Relaxed structures from a DFT study of these cases:
- H2 adsorbed on amorphous SiO2 with 4.1 OH per nm², carrying the product of O-H* + Mo(cht)(CO)3 → O-Mo(CO)3(cht·H)*
- the reaction Mo(CO)3(cht·H)* + H2 → MoH(CO)3* + cht·H2 on amorphous SiO2 with 4.1 OH per nm², carrying the product of O-H* + Mo(cht)(CO)3 → O-Mo(CO)3(cht·H)*
- the reaction Mo(CO)3(cht·H)* + H2 → Mo(CO)2(cht·H)(H2)* + CO on amorphous SiO2 with 4.1 OH per nm², carrying the product of O-H* + Mo(cht)(CO)3 → O-Mo(CO)3(cht·H)*
- the reaction Mo(CO)3(cht·H)* + H2 → MoH(CO)3(cht·H)* + H* (with that H on an atom that held the fragment) on amorphous SiO2 with 4.1 OH per nm², carrying the product of O-H* + Mo(cht)(CO)3 → O-Mo(CO)3(cht·H)*

They can include metastable forms and reference structures, such as a clean host or a free molecule. Learned potentials proposed many of the starting structures, and made any amorphous part.

A slab (C10H22MoO63Si29), relaxed in r2SCAN+rVV10 with the first 34 atoms held:
125
Lattice="12.0481 0 0 -0.1842 12.0409 0 0 0 30" pbc="T T F"
H 6.495 8.504 6
H 1.397 2.37 6.221
H 5.891 4.253 6.189
H 11.44 11.547 6.236
O 0.269 11.59 6.618
O 0.771 2.226 6.933
O 8.161 3.645 7.092
H 10.634 4.226 7.212
Si 6.606 3.958 7.436
Si 6.571 8.685 7.449
Si 0.771 0.764 7.654
O 7.192 10.182 7.744
H 2.94 4.14 7.884
Si 9.444 3.98 8.027
O 5.941 2.668 8.148
O 7.549 7.546 8.092
O 5.076 8.57 8.086
O 2.237 0.405 8.21
O 6.488 5.182 8.481
O 9.145 0.083 8.704
O 11.695 0.874 8.784
O 9.067 5.368 8.81
O 3.884 10.753 8.875
O 9.703 2.679 8.951
Si 7.654 6.183 8.968
Si 7.948 10.878 9
Si 3.326 0.06 9.346
Si 10.2 1.178 9.301
Si 4.285 9.267 9.312
O 8.806 9.659 9.647
O 2.968 8.441 9.835
O 6.863 11.426 10.101
O 5.329 9.28 10.562
O 2.308 11.819 10.685
Si 3.024 4.299 9.33
O 3.028 5.894 9.459
O 4.469 1.164 9.659
Si 5.365 2.511 9.663
O 4.392 3.747 9.991
O 1.819 3.596 10.158
O 7.317 6.42 10.533
Si 2.85 7.02 10.574
O 6.541 2.604 10.783
O 10.356 1.097 10.902
Si 9.191 9.471 11.22
O 1.405 6.776 11.269
O 11.741 3.282 11.537
O 10.666 10.01 11.529
O 4.13 7.034 11.585
O 9.05 3.188 11.733
Si 1.306 3.318 11.671
O 8.999 7.956 11.712
Si 7.106 11.494 11.702
Si 10.459 2.377 11.9
Si 4.966 8.403 11.914
Si 7.626 2.436 11.976
Si 7.658 7.072 11.967
Si 2.002 0.283 12.14
O 7.974 0.859 12.052
O 8.162 10.352 12.106
O 1.957 1.92 12.223
O 0.321 11.802 12.379
O 6.408 7.988 12.495
O 1.701 4.577 12.65
Si 1.167 6.128 12.745
O 5.852 11.331 12.709
Si 11.402 10.606 12.84
O 3.987 9.264 12.863
O 7.937 6.023 13.155
O 11.712 6.15 13.347
O 2.753 11.62 13.27
O 10.707 1.865 13.4
O 0.206 9.358 13.413
O 7.13 2.801 13.467
O 1.959 7.195 13.698
O 10.331 11.279 13.889
Si 3.367 10.278 13.962
Si 1.156 8.458 14.38
Si 5.951 11.3 14.359
Si 10.292 0.751 14.492
H 3.385 3.654 14.537
H 8.007 10.406 14.458
H 5.088 3.342 14.606
Si 8.269 6.391 14.724
O 9.705 7.164 14.735
O 6.234 0.767 14.892
O 8.763 1.101 14.896
Si 7.354 1.939 14.854
H 5.025 5.646 14.922
Si 11.199 6.568 14.864
O 2.293 9.486 14.888
O 7.134 10.298 14.854
O 4.566 10.721 14.939
H 7.062 8.275 15.136
C 4.248 3.671 15.219
O 7.128 7.338 15.369
O 0.156 7.737 15.431
O 8.478 5.069 15.61
H 7.858 4.288 15.746
C 4.494 5.094 15.699
O 11.27 0.825 15.78
H 3.531 5.603 15.826
H 3.829 1.652 15.872
O 11.242 5.29 15.851
O 7.133 2.964 16.045
H 10.347 4.948 16.018
H 11.268 1.638 16.29
C 3.982 2.65 16.272
H 1.765 0.014 16.608
H 2.214 11.728 16.823
C 5.246 5.27 17
H 6.032 6.016 16.976
C 3.563 2.802 17.581
Mo 5.921 2.986 17.842
C 6.239 1.005 17.866
O 6.154 11.907 17.938
H 3.102 1.934 18.042
C 4.721 4.975 18.242
C 7.664 3.697 18.54
C 3.897 3.842 18.506
O 8.633 4.136 18.961
H 5.072 5.519 19.112
H 3.502 3.735 19.508
C 5.784 2.549 19.755
O 5.786 2.257 20.868

A slab (C10H22MoO63Si29), relaxed in r2SCAN+rVV10 with the first 34 atoms held:
125
Lattice="12.0481 0 0 -0.1842 12.0409 0 0 0 30" pbc="T T F"
H 6.495 8.504 6
H 1.397 2.37 6.221
H 5.891 4.253 6.189
H 11.44 11.547 6.236
O 0.269 11.59 6.618
O 0.771 2.226 6.933
O 8.161 3.645 7.092
H 10.634 4.226 7.212
Si 6.606 3.958 7.436
Si 6.571 8.685 7.449
Si 0.771 0.764 7.654
O 7.192 10.182 7.744
H 2.94 4.14 7.884
Si 9.444 3.98 8.027
O 5.941 2.668 8.148
O 7.549 7.546 8.092
O 5.076 8.57 8.086
O 2.237 0.405 8.21
O 6.488 5.182 8.481
O 9.145 0.083 8.704
O 11.695 0.874 8.784
O 9.067 5.368 8.81
O 3.884 10.753 8.875
O 9.703 2.679 8.951
Si 7.654 6.183 8.968
Si 7.948 10.878 9
Si 3.326 0.06 9.346
Si 10.2 1.178 9.301
Si 4.285 9.267 9.312
O 8.806 9.659 9.647
O 2.968 8.441 9.835
O 6.863 11.426 10.101
O 5.329 9.28 10.562
O 2.308 11.819 10.685
Si 3.024 4.299 9.331
O 3.026 5.895 9.46
O 4.469 1.164 9.66
Si 5.366 2.512 9.664
O 4.392 3.747 9.991
O 1.819 3.599 10.16
O 7.317 6.422 10.533
Si 2.85 7.02 10.575
O 6.544 2.606 10.784
O 10.358 1.098 10.902
Si 9.192 9.469 11.218
O 1.406 6.778 11.273
O 11.742 3.281 11.542
O 10.669 10.01 11.516
O 4.131 7.033 11.585
O 9.053 3.184 11.745
Si 1.308 3.32 11.674
O 9 7.956 11.714
Si 7.107 11.492 11.701
Si 10.463 2.374 11.907
Si 4.967 8.402 11.913
O 7.976 0.857 12.045
Si 7.626 2.434 11.977
Si 7.66 7.071 11.969
Si 2.003 0.286 12.139
O 8.163 10.35 12.106
O 1.962 1.922 12.223
O 0.32 11.808 12.376
O 6.409 7.987 12.497
O 1.701 4.58 12.653
O 5.853 11.329 12.708
Si 1.167 6.13 12.75
Si 11.403 10.606 12.827
O 3.985 9.263 12.861
O 7.94 6.019 13.151
O 2.753 11.622 13.269
O 10.721 1.859 13.406
O 11.712 6.16 13.351
O 0.216 9.362 13.395
O 7.126 2.789 13.469
O 1.96 7.197 13.703
O 10.324 11.267 13.876
Si 3.367 10.279 13.959
Si 1.156 8.464 14.372
H 7.986 10.368 14.392
Si 5.95 11.293 14.358
Si 10.287 0.747 14.484
H 5.075 3.295 14.625
H 3.37 3.601 14.586
Si 8.275 6.37 14.725
O 9.703 7.158 14.74
O 7.137 10.291 14.844
O 6.223 0.759 14.896
O 8.748 1.058 14.87
Si 7.354 1.922 14.852
H 5.018 5.596 14.94
Si 11.203 6.578 14.871
O 2.289 9.495 14.888
O 4.566 10.714 14.939
H 7.053 8.243 15.139
C 4.245 3.622 15.252
O 7.128 7.307 15.376
O 0.148 7.765 15.426
O 8.496 5.044 15.596
H 7.877 4.265 15.741
C 4.495 5.048 15.724
O 11.263 0.946 15.761
H 3.852 1.602 15.916
O 11.293 5.321 15.875
H 3.532 5.555 15.858
O 7.148 2.941 16.049
H 10.437 4.891 16.023
C 4.003 2.603 16.312
H 1.749 0.221 16.471
H 11.193 0.328 16.491
H 1.963 11.696 16.744
C 5.256 5.232 17.018
H 6.039 5.982 16.984
C 3.597 2.756 17.625
C 6.296 0.978 17.873
Mo 5.956 2.953 17.858
O 6.23 11.88 17.934
H 3.145 1.887 18.093
C 4.747 4.938 18.266
C 7.698 3.681 18.545
C 3.935 3.799 18.543
O 8.661 4.132 18.967
H 5.107 5.486 19.131
H 3.551 3.694 19.55
C 5.838 2.509 19.77
O 5.849 2.21 20.882

A slab (C10H20MoO63Si29), relaxed in r2SCAN+rVV10 with the first 34 atoms held:
123
Lattice="12.0481 0 0 -0.1842 12.0409 0 0 0 30" pbc="T T F"
H 6.495 8.504 6
H 1.397 2.37 6.221
H 5.891 4.253 6.189
H 11.44 11.547 6.236
O 0.269 11.59 6.618
O 0.771 2.226 6.933
O 8.161 3.645 7.092
H 10.634 4.226 7.212
Si 6.606 3.958 7.436
Si 6.571 8.685 7.449
Si 0.771 0.764 7.654
O 7.192 10.182 7.744
H 2.94 4.14 7.884
Si 9.444 3.98 8.027
O 5.941 2.668 8.148
O 7.549 7.546 8.092
O 5.076 8.57 8.086
O 2.237 0.405 8.21
O 6.488 5.182 8.481
O 9.145 0.083 8.704
O 11.695 0.874 8.784
O 9.067 5.368 8.81
O 3.884 10.753 8.875
O 9.703 2.679 8.951
Si 7.654 6.183 8.968
Si 7.948 10.878 9
Si 3.326 0.06 9.346
Si 10.2 1.178 9.301
Si 4.285 9.267 9.312
O 8.806 9.659 9.647
O 2.968 8.441 9.835
O 6.863 11.426 10.101
O 5.329 9.28 10.562
O 2.308 11.819 10.685
Si 3.001 4.287 9.33
O 2.98 5.883 9.467
O 4.474 1.167 9.666
Si 5.366 2.523 9.678
O 4.377 3.753 9.985
O 1.8 3.556 10.145
O 7.325 6.442 10.527
Si 2.84 7.019 10.576
O 6.508 2.662 10.85
O 10.329 1.081 10.903
Si 9.217 9.502 11.208
O 1.403 6.787 11.294
O 10.713 10.003 11.46
O 11.741 3.229 11.577
O 4.137 7.019 11.569
Si 1.31 3.28 11.669
O 9.022 7.991 11.714
Si 7.099 11.485 11.711
O 9.046 3.176 11.778
Si 10.445 2.336 11.929
Si 7.674 7.121 11.94
Si 4.96 8.395 11.906
O 7.909 0.876 12.048
Si 7.606 2.452 12.038
Si 2.02 0.27 12.145
O 8.211 10.395 12.097
O 1.985 1.902 12.232
O 0.336 11.794 12.348
O 6.411 8.002 12.482
O 1.721 4.549 12.62
Si 1.163 6.08 12.743
O 5.858 11.278 12.732
Si 11.475 10.545 12.775
O 3.958 9.221 12.863
O 8.001 6.076 13.115
O 11.692 6.064 13.328
O 0.299 9.284 13.276
O 2.746 11.581 13.276
O 10.677 1.781 13.418
O 7.221 2.778 13.596
O 1.933 7.114 13.745
O 10.45 11.145 13.889
Si 3.341 10.233 13.969
H 4.124 4.676 14.434
Si 1.131 8.407 14.36
Si 5.919 11.291 14.386
Si 10.325 0.601 14.464
O 8.735 0.726 14.735
Si 8.155 6.421 14.702
H 7.33 4.37 14.763
O 6.199 0.764 14.914
Si 7.477 1.773 14.924
Si 11.302 6.366 14.9
H 4.152 6.924 14.942
O 2.264 9.435 14.895
O 7.134 10.345 14.926
O 4.548 10.661 14.939
H 7.988 10.798 14.939
O 9.72 6.588 15.056
H 7.369 8.6 15.067
O 7.313 7.648 15.266
O 7.489 5.093 15.397
O 0.035 7.746 15.359
C 4.375 4.934 15.459
O 11.807 5.089 15.747
O 11.218 0.737 15.8
H 4.56 2.842 15.797
C 4.389 6.249 15.759
O 7.645 2.612 16.223
H 11.155 1.543 16.316
C 4.658 3.802 16.298
H 11.561 5.014 16.676
H 5.75 7.312 16.918
C 4.731 6.924 17.034
H 4.115 7.828 17.112
Mo 7.349 4.241 17.473
C 4.979 3.723 17.633
C 9.239 4.415 17.929
H 5.031 2.723 18.053
O 10.345 4.501 18.27
C 7.46 6.043 18.263
C 4.599 6.154 18.343
C 5.29 4.818 18.51
H 3.535 5.955 18.531
O 7.585 7.094 18.724
C 7.443 3.232 19.142
H 4.925 6.818 19.147
H 5.33 4.528 19.555
O 7.538 2.626 20.118

A slab (C3H12MoO63Si29), relaxed in r2SCAN+rVV10 with the first 34 atoms held:
108
Lattice="12.0481 0 0 -0.1842 12.0409 0 0 0 30" pbc="T T F"
H 6.495 8.504 6
H 1.397 2.37 6.221
H 5.891 4.253 6.189
H 11.44 11.547 6.236
O 0.269 11.59 6.618
O 0.771 2.226 6.933
O 8.161 3.645 7.092
H 10.634 4.226 7.212
Si 6.606 3.958 7.436
Si 6.571 8.685 7.449
Si 0.771 0.764 7.654
O 7.192 10.182 7.744
H 2.94 4.14 7.884
Si 9.444 3.98 8.027
O 5.941 2.668 8.148
O 7.549 7.546 8.092
O 5.076 8.57 8.086
O 2.237 0.405 8.21
O 6.488 5.182 8.481
O 9.145 0.083 8.704
O 11.695 0.874 8.784
O 9.067 5.368 8.81
O 3.884 10.753 8.875
O 9.703 2.679 8.951
Si 7.654 6.183 8.968
Si 7.948 10.878 9
Si 3.326 0.06 9.346
Si 10.2 1.178 9.301
Si 4.285 9.267 9.312
O 8.806 9.659 9.647
O 2.968 8.441 9.835
O 6.863 11.426 10.101
O 5.329 9.28 10.562
O 2.308 11.819 10.685
Si 3.023 4.301 9.329
O 3.032 5.896 9.458
O 4.472 1.162 9.66
Si 5.362 2.513 9.662
O 4.392 3.748 9.99
O 1.819 3.596 10.152
O 7.312 6.427 10.529
Si 2.85 7.02 10.573
O 6.539 2.608 10.788
O 10.358 1.103 10.902
Si 9.187 9.464 11.219
O 1.405 6.777 11.266
O 11.742 3.291 11.53
O 10.663 10.007 11.512
O 4.129 7.036 11.585
O 9.052 3.195 11.745
Si 1.31 3.321 11.669
O 8.997 7.952 11.719
Si 7.116 11.499 11.701
Si 10.467 2.384 11.898
Si 4.97 8.397 11.916
O 7.992 0.863 12.035
Si 7.632 2.437 11.968
Si 7.658 7.063 11.968
Si 1.998 0.285 12.138
O 8.153 10.344 12.108
O 1.951 1.918 12.209
O 0.317 11.798 12.371
O 6.413 7.982 12.502
O 1.705 4.579 12.641
Si 1.167 6.124 12.742
O 5.87 11.381 12.735
Si 11.407 10.593 12.822
O 4.011 9.27 12.875
O 7.936 5.983 13.124
O 11.705 6.145 13.329
O 2.752 11.612 13.257
O 10.72 1.868 13.397
O 0.208 9.345 13.388
O 7.13 2.765 13.477
O 1.95 7.194 13.696
O 10.325 11.258 13.864
Si 3.35 10.273 13.961
Si 1.141 8.449 14.377
H 7.98 10.342 14.443
Si 5.939 11.273 14.371
Si 10.339 0.73 14.474
Si 8.263 6.264 14.711
O 9.679 7.07 14.749
Si 7.423 1.909 14.831
O 8.787 1.044 14.861
Si 11.198 6.535 14.856
O 2.274 9.487 14.884
O 7.118 10.29 14.875
O 4.545 10.732 14.945
O 6.231 0.752 14.979
H 6.958 8.038 15.223
O 7.089 7.105 15.426
O 0.12 7.737 15.412
O 2.535 1.881 15.512
O 8.534 4.879 15.492
O 11.308 0.797 15.755
H 7.844 4.275 15.841
O 11.304 5.252 15.829
H 11.675 1.637 16.038
C 3.573 1.838 16.013
H 10.44 4.847 15.999
O 7.066 2.776 16.128
Mo 5.338 1.864 16.82
C 5.033 0.163 17.729
H 5.281 3.127 18.021
C 4.176 2.349 18.293
O 4.74 11.209 18.291
O 3.436 2.586 19.157

A molecule (C7H10), relaxed in r2SCAN+rVV10:
17
C7H10
H 0.811 1.764 -0.708
C -0.94 0.992 0.291
C -0.095 1.201 -0.966
C 0.283 -0.049 -1.693
C 0.556 -1.249 -1.158
C 0.623 -1.649 0.237
C 0.345 -0.96 1.355
C -0.192 0.427 1.493
H -1.371 1.954 0.583
H -1.777 0.333 0.048
H -0.646 1.845 -1.657
H 0.332 0.029 -2.775
H 0.806 -2.041 -1.859
H 0.983 -2.664 0.385
H 0.52 -1.475 2.296
H -0.866 0.44 2.357
H 0.628 1.103 1.771

A slab (C3H12MoO63Si29), relaxed in r2SCAN+rVV10 with the first 34 atoms held:
108
Lattice="12.0481 0 0 -0.1842 12.0409 0 0 0 30" pbc="T T F"
H 6.495 8.504 6
H 1.397 2.37 6.221
H 5.891 4.253 6.189
H 11.44 11.547 6.236
O 0.269 11.59 6.618
O 0.771 2.226 6.933
O 8.161 3.645 7.092
H 10.634 4.226 7.212
Si 6.606 3.958 7.436
Si 6.571 8.685 7.449
Si 0.771 0.764 7.654
O 7.192 10.182 7.744
H 2.94 4.14 7.884
Si 9.444 3.98 8.027
O 5.941 2.668 8.148
O 7.549 7.546 8.092
O 5.076 8.57 8.086
O 2.237 0.405 8.21
O 6.488 5.182 8.481
O 9.145 0.083 8.704
O 11.695 0.874 8.784
O 9.067 5.368 8.81
O 3.884 10.753 8.875
O 9.703 2.679 8.951
Si 7.654 6.183 8.968
Si 7.948 10.878 9
Si 3.326 0.06 9.346
Si 10.2 1.178 9.301
Si 4.285 9.267 9.312
O 8.806 9.659 9.647
O 2.968 8.441 9.835
O 6.863 11.426 10.101
O 5.329 9.28 10.562
O 2.308 11.819 10.685
Si 3.023 4.3 9.329
O 3.031 5.895 9.456
O 4.471 1.162 9.661
Si 5.363 2.513 9.662
O 4.392 3.748 9.99
O 1.82 3.595 10.155
O 7.314 6.432 10.527
Si 2.849 7.019 10.572
O 6.542 2.607 10.783
O 10.355 1.099 10.902
Si 9.184 9.469 11.222
O 1.403 6.776 11.262
O 11.745 3.278 11.536
O 10.653 10.029 11.52
O 4.13 7.033 11.582
O 9.054 3.19 11.747
Si 1.312 3.321 11.672
O 9 7.956 11.722
Si 7.111 11.5 11.701
Si 10.466 2.376 11.904
Si 4.971 8.393 11.914
O 7.986 0.862 12.039
Si 7.631 2.437 11.967
Si 7.662 7.062 11.969
Si 2.003 0.288 12.137
O 8.145 10.343 12.111
O 1.964 1.922 12.219
O 0.32 11.813 12.378
O 6.413 7.978 12.504
O 1.701 4.582 12.643
Si 1.16 6.127 12.74
O 5.86 11.379 12.729
Si 11.399 10.614 12.83
O 4.007 9.264 12.872
O 7.943 5.975 13.115
O 11.698 6.15 13.324
O 2.756 11.612 13.256
O 10.714 1.862 13.403
O 0.2 9.362 13.388
O 7.117 2.77 13.469
O 1.94 7.203 13.691
O 10.341 11.287 13.888
Si 3.347 10.267 13.957
Si 1.129 8.456 14.372
H 7.978 10.364 14.445
Si 5.928 11.277 14.365
Si 10.311 0.758 14.508
Si 8.265 6.221 14.709
Si 7.396 1.929 14.836
O 9.673 7.041 14.761
O 8.752 1.052 14.87
Si 11.2 6.529 14.86
O 2.264 9.492 14.88
O 7.118 10.317 14.88
O 4.541 10.723 14.944
O 6.193 0.765 14.962
H 6.946 7.976 15.239
O 7.083 7.044 15.434
O 0.107 7.748 15.406
O 8.538 4.821 15.46
O 2.233 1.305 15.83
O 11.362 5.259 15.836
H 0.051 1.017 15.866
O 11.14 0.95 15.869
H 7.836 4.257 15.852
H 10.545 4.765 15.99
O 6.982 2.79 16.116
C 3.324 1.515 16.153
Mo 5.173 1.892 16.65
H 4.08 3.16 16.745
C 4.605 0.428 17.805
C 4.928 2.853 18.328
O 4.106 11.608 18.499
O 4.786 3.412 19.32

A slab (C10H22MoO63Si29), relaxed in r2SCAN+rVV10 with the first 34 atoms held:
125
Lattice="12.0481 0 0 -0.1842 12.0409 0 0 0 30" pbc="T T F"
H 6.495 8.504 6
H 1.397 2.37 6.221
H 5.891 4.253 6.189
H 11.44 11.547 6.236
O 0.269 11.59 6.618
O 0.771 2.226 6.933
O 8.161 3.645 7.092
H 10.634 4.226 7.212
Si 6.606 3.958 7.436
Si 6.571 8.685 7.449
Si 0.771 0.764 7.654
O 7.192 10.182 7.744
H 2.94 4.14 7.884
Si 9.444 3.98 8.027
O 5.941 2.668 8.148
O 7.549 7.546 8.092
O 5.076 8.57 8.086
O 2.237 0.405 8.21
O 6.488 5.182 8.481
O 9.145 0.083 8.704
O 11.695 0.874 8.784
O 9.067 5.368 8.81
O 3.884 10.753 8.875
O 9.703 2.679 8.951
Si 7.654 6.183 8.968
Si 7.948 10.878 9
Si 3.326 0.06 9.346
Si 10.2 1.178 9.301
Si 4.285 9.267 9.312
O 8.806 9.659 9.647
O 2.968 8.441 9.835
O 6.863 11.426 10.101
O 5.329 9.28 10.562
O 2.308 11.819 10.685
Si 3.022 4.298 9.33
O 3.024 5.894 9.461
O 4.468 1.164 9.659
Si 5.364 2.512 9.663
O 4.39 3.747 9.992
O 1.817 3.595 10.157
O 7.317 6.419 10.534
Si 2.85 7.021 10.574
O 6.539 2.604 10.785
O 10.354 1.099 10.902
Si 9.194 9.468 11.218
O 1.405 6.782 11.271
O 11.737 3.285 11.536
O 10.671 10.006 11.522
O 4.13 7.032 11.585
O 9.044 3.185 11.746
Si 1.303 3.319 11.67
O 9.001 7.953 11.711
Si 7.109 11.488 11.703
Si 10.457 2.377 11.903
Si 4.966 8.401 11.913
Si 7.619 2.432 11.981
Si 7.659 7.071 11.968
Si 2.002 0.284 12.14
O 7.97 0.857 12.054
O 8.168 10.35 12.103
O 1.954 1.921 12.222
O 0.324 11.798 12.377
O 6.408 7.986 12.495
O 1.7 4.581 12.646
Si 1.168 6.13 12.746
O 5.857 11.318 12.713
Si 11.403 10.602 12.835
O 3.983 9.261 12.862
O 7.939 6.022 13.155
O 11.713 6.153 13.347
O 2.758 11.625 13.269
O 10.716 1.864 13.401
O 0.204 9.353 13.408
O 7.109 2.789 13.471
O 1.96 7.195 13.703
O 10.33 11.277 13.879
Si 3.367 10.279 13.959
H 4.148 3.026 14.152
Si 1.155 8.46 14.381
Si 5.958 11.282 14.361
Si 10.299 0.746 14.489
H 8.027 10.41 14.547
H 4.393 5.566 14.724
Si 8.273 6.384 14.726
O 9.707 7.162 14.738
H 5.782 4.529 14.792
O 6.25 0.745 14.9
O 8.769 1.097 14.887
Si 7.356 1.928 14.855
Si 11.202 6.568 14.865
O 2.287 9.496 14.887
O 7.127 10.27 14.866
O 4.567 10.714 14.938
C 3.929 3.491 15.115
H 2.882 3.81 15.064
H 7.071 8.265 15.15
C 4.821 4.716 15.275
O 7.13 7.325 15.375
O 0.154 7.742 15.432
O 8.494 5.058 15.603
H 7.884 4.271 15.748
O 11.276 0.811 15.776
H 4.026 1.406 15.816
O 11.251 5.29 15.85
H 10.356 4.943 16.014
O 7.149 2.95 16.051
C 4.001 2.425 16.186
H 11.295 1.626 16.281
H 9.878 9.486 16.408
C 5.073 5.191 16.666
H 5.73 6.056 16.697
H 9.431 9.982 16.735
C 3.545 2.574 17.481
Mo 5.837 3.045 17.776
C 4.396 4.946 17.844
C 6.369 1.126 17.954
H 3.202 1.699 18.025
O 6.616 0.015 18.078
C 3.707 3.76 18.251
C 7.459 3.975 18.523
H 4.573 5.649 18.652
O 8.346 4.526 18.986
H 3.285 3.769 19.248
C 5.621 2.747 19.709
O 5.582 2.531 20.838

A slab (C10H20MoO63Si29), relaxed in r2SCAN+rVV10 with the first 34 atoms held:
123
Lattice="12.0481 0 0 -0.1842 12.0409 0 0 0 30" pbc="T T F"
H 6.495 8.504 6
H 1.397 2.37 6.221
H 5.891 4.253 6.189
H 11.44 11.547 6.236
O 0.269 11.59 6.618
O 0.771 2.226 6.933
O 8.161 3.645 7.092
H 10.634 4.226 7.212
Si 6.606 3.958 7.436
Si 6.571 8.685 7.449
Si 0.771 0.764 7.654
O 7.192 10.182 7.744
H 2.94 4.14 7.884
Si 9.444 3.98 8.027
O 5.941 2.668 8.148
O 7.549 7.546 8.092
O 5.076 8.57 8.086
O 2.237 0.405 8.21
O 6.488 5.182 8.481
O 9.145 0.083 8.704
O 11.695 0.874 8.784
O 9.067 5.368 8.81
O 3.884 10.753 8.875
O 9.703 2.679 8.951
Si 7.654 6.183 8.968
Si 7.948 10.878 9
Si 3.326 0.06 9.346
Si 10.2 1.178 9.301
Si 4.285 9.267 9.312
O 8.806 9.659 9.647
O 2.968 8.441 9.835
O 6.863 11.426 10.101
O 5.329 9.28 10.562
O 2.308 11.819 10.685
Si 3.023 4.298 9.33
O 3.024 5.893 9.461
O 4.468 1.164 9.659
Si 5.364 2.511 9.663
O 4.391 3.746 9.992
O 1.817 3.595 10.155
O 7.317 6.42 10.533
Si 2.849 7.021 10.573
O 6.541 2.601 10.783
O 10.354 1.098 10.902
Si 9.193 9.469 11.219
O 1.402 6.783 11.269
O 11.736 3.285 11.535
O 10.668 10.01 11.527
O 4.129 7.032 11.585
Si 1.302 3.319 11.668
O 9 7.954 11.711
Si 7.107 11.49 11.702
O 9.044 3.184 11.75
Si 10.457 2.376 11.904
Si 4.966 8.401 11.913
Si 7.618 2.43 11.982
Si 7.659 7.07 11.968
Si 2.002 0.284 12.14
O 7.972 0.855 12.055
O 8.164 10.349 12.105
O 1.953 1.921 12.221
O 0.324 11.798 12.381
O 6.408 7.985 12.495
O 1.697 4.583 12.643
Si 1.164 6.133 12.744
O 5.855 11.321 12.711
Si 11.399 10.605 12.84
O 3.984 9.261 12.861
O 7.94 6.019 13.153
O 11.71 6.155 13.347
O 2.76 11.626 13.269
O 10.721 1.861 13.401
O 0.2 9.356 13.414
O 7.1 2.786 13.468
O 1.958 7.198 13.699
O 10.326 11.281 13.884
Si 3.368 10.279 13.959
H 4.194 2.952 14.062
Si 1.154 8.461 14.381
Si 5.96 11.279 14.359
Si 10.294 0.752 14.494
H 8.011 10.374 14.452
H 4.36 5.516 14.579
H 5.768 4.51 14.708
Si 8.272 6.378 14.725
O 9.705 7.159 14.74
O 7.137 10.269 14.848
O 6.254 0.739 14.904
O 8.769 1.121 14.893
Si 7.346 1.935 14.859
H 2.878 3.739 14.897
Si 11.201 6.569 14.867
O 2.288 9.496 14.886
O 4.57 10.712 14.938
C 3.927 3.441 15.001
H 7.064 8.255 15.146
C 4.79 4.687 15.161
O 7.127 7.316 15.373
O 0.156 7.739 15.434
O 8.492 5.048 15.597
H 7.872 4.27 15.748
O 11.268 0.81 15.784
H 4.017 1.379 15.764
O 11.251 5.29 15.851
O 7.12 2.959 16.048
H 10.358 4.937 16.009
C 3.971 2.407 16.103
H 11.246 1.604 16.322
C 4.995 5.197 16.546
H 5.642 6.069 16.577
C 3.467 2.586 17.378
Mo 5.742 3.091 17.727
C 4.282 4.976 17.708
H 3.114 1.722 17.932
C 6.269 1.174 17.964
O 6.499 0.063 18.117
C 3.592 3.794 18.121
C 7.324 4.072 18.499
H 4.424 5.701 18.503
O 8.182 4.659 18.975
H 3.138 3.822 19.103
C 5.478 2.842 19.66
O 5.406 2.659 20.794
